Relaxed point defects in SnTi2O6 (P42/mnm)

Each is one defect in a periodic cell, named by the atoms that it adds and removes. Nearby atoms may have rearranged, and its site needn't be the most stable one. Unless it was free, the lattice is the bulk crystal's, which may come from another functional.

One interstitial Sn atom (O60Sn11Ti20, charge +2), relaxed in r2SCAN:
91
Lattice="0 4.6531 9.1149 9.3063 4.6531 0 -4.6531 9.3063 0" pbc="T T T"
O 1.583 1.355 -0.001
O 3.213 3.15 0.007
Sn 9.275 4.711 0.007
Sn -0.107 4.754 0.011
O 6.119 6.074 0.001
O -1.57 7.698 0.014
Sn -1.274 9.665 0.006
O 6.019 10.708 0.007
O 0.867 3.784 1.528
O 3.75 5.529 1.506
Ti 6.941 6.99 1.491
Ti 2.386 11.732 1.523
O 5.602 3.719 1.6
O -0.988 5.593 1.63
O 8.384 5.642 1.583
Ti 2.351 6.726 1.626
Ti -2.447 6.947 1.573
O 5.554 8.333 1.569
O -3.691 8.442 1.576
O 3.667 10.19 1.567
Ti 2.266 2.587 1.662
O 0.999 8.255 1.867
O -1.056 10.361 1.88
O 1.401 10.708 2.946
O 3.192 3.377 3.043
O 1.415 5.938 3.015
O 6.051 6.056 2.97
O 3.301 7.813 2.974
O -1.44 7.904 2.968
O 7.894 7.904 2.994
Ti 4.564 9.285 3.021
O 5.979 10.675 2.997
O -3.355 10.834 3.016
O 3.311 12.588 2.964
Ti -0.146 4.658 3.105
Ti 4.726 4.686 3.104
Ti -0.002 9.313 3.053
Ti 4.66 14.044 3.053
O 3.787 5.567 4.512
O 3.767 10.153 4.523
Sn 2.334 11.62 4.498
Sn 6.948 11.656 4.544
O 0.889 13.064 4.498
O 5.541 13.127 4.542
O 0.851 3.817 4.589
O -0.916 5.552 4.562
Sn 2.307 6.983 4.556
Sn 6.976 6.964 4.568
O 0.83 8.402 4.6
O 5.534 8.416 4.551
O -0.923 10.212 4.614
Sn -2.368 11.657 4.613
O 3.732 14.802 4.569
Ti -0.109 9.283 6.008
Ti 4.764 9.31 6.007
Ti 0.054 4.684 6.092
O 1.316 6.155 6.141
O -1.432 7.913 6.141
O 7.946 7.944 6.115
O 3.201 8.03 6.094
O 1.428 10.592 6.067
O -3.344 10.689 6.147
O 6.03 10.717 6.119
O 3.322 12.441 6.095
Ti 4.61 13.882 6.06
Ti -0.036 13.961 6.058
O 1.406 15.372 6.144
O -1.436 12.569 6.165
O 3.62 5.715 7.246
O 1.023 12.914 7.229
Ti 2.271 7.247 7.488
O 5.605 8.374 7.482
O -0.985 10.249 7.512
O 8.37 10.288 7.542
Ti 2.351 11.38 7.45
O 5.542 12.981 7.53
O -3.699 13.086 7.548
O 3.659 14.833 7.533
Ti 2.412 16.327 7.539
O 0.869 8.441 7.605
O 3.752 10.185 7.583
Ti -2.425 11.54 7.589
Ti 6.985 11.632 7.622
O -1.5 7.896 9.111
Sn 4.727 9.215 9.1
O 1.403 10.823 9.105
O 3.031 12.616 9.113
Sn 1.232 13.609 9.105
Sn 4.647 13.91 9.106
O 1.538 15.573 9.099
O 3.251 17.22 9.105

One interstitial Sn atom (O60Sn11Ti20, charge +3, atomic moments summing to 0.8 μB), loosely relaxed in r2SCAN:
91
Lattice="0 4.6531 9.1149 9.3063 4.6531 0 -4.6531 9.3063 0" pbc="T T T"
O 3.198 3.196 0.006
Sn -0.113 4.741 0.008
Sn 9.239 4.707 0.009
O 6.109 6.091 0.001
O -1.427 7.629 0.009
Sn -1.442 9.568 0.006
O 6.023 10.745 0.007
O 0.876 3.789 1.539
O 3.745 5.526 1.523
Ti 6.942 6.992 1.495
O -3.63 8.478 1.531
O 3.62 10.161 1.536
Ti 2.375 11.749 1.538
Ti 2.28 2.609 1.642
O 5.615 3.745 1.613
O -0.998 5.567 1.636
O 8.364 5.621 1.597
Ti 2.342 6.707 1.612
Ti -2.433 6.919 1.582
O 5.567 8.355 1.576
O 0.962 8.267 1.774
O -1.016 10.35 1.774
O 1.39 10.71 2.944
O 3.213 3.352 3.04
O 1.4 5.962 3.015
O 6.036 6.068 2.977
O 3.28 7.825 2.964
O -1.431 7.907 2.962
O 7.903 7.895 2.998
Ti -0.005 9.316 3.031
Ti 4.539 9.278 3.015
O 5.964 10.702 2.986
O -3.327 10.816 3.003
O 3.327 12.565 2.957
Ti -0.143 4.652 3.116
Ti 4.729 4.688 3.119
Ti 4.689 14.047 3.053
O 3.779 5.554 4.541
O 5.537 8.428 4.539
O 3.758 10.151 4.521
Sn 2.33 11.623 4.503
Sn 6.953 11.658 4.542
O 0.893 13.077 4.527
O 0.861 3.818 4.591
O -0.914 5.544 4.576
Sn 2.308 6.984 4.556
Sn 6.975 6.964 4.573
O 0.837 8.414 4.57
O -0.928 10.199 4.584
Sn -2.364 11.654 4.606
O 5.537 13.128 4.554
O 3.738 14.801 4.556
Ti -0.107 9.279 5.991
Ti 4.765 9.318 5.998
Ti 0.079 4.691 6.1
O 1.34 6.143 6.149
O -1.418 7.902 6.137
O 7.965 7.92 6.129
O 3.222 8.005 6.096
O 1.409 10.615 6.07
O 6.021 10.73 6.115
O 3.295 12.459 6.107
Ti 4.585 13.88 6.058
Ti -0.037 13.961 6.08
O 1.394 15.369 6.149
O -3.358 10.71 6.152
O -1.428 12.566 6.168
O 0.981 12.918 7.32
O 3.656 5.695 7.353
Ti 2.281 7.266 7.499
O 5.617 8.399 7.477
O -0.997 10.22 7.497
O 8.353 10.267 7.531
Ti 2.341 11.362 7.468
O 5.557 13.003 7.521
Ti 2.399 16.347 7.531
O 0.877 8.447 7.587
O 3.746 10.184 7.575
Ti -2.412 11.517 7.575
Ti 6.98 11.636 7.618
O -3.643 13.123 7.589
O 3.61 14.807 7.567
O 1.532 6.061 9.113
O -1.486 7.877 9.112
Sn 4.735 9.228 9.104
O 1.419 10.778 9.105
O 3.065 12.58 9.112
Sn 1.348 13.683 9.104
Sn 4.672 13.921 9.104
O 1.411 15.625 9.102
O 3.245 17.182 9.106
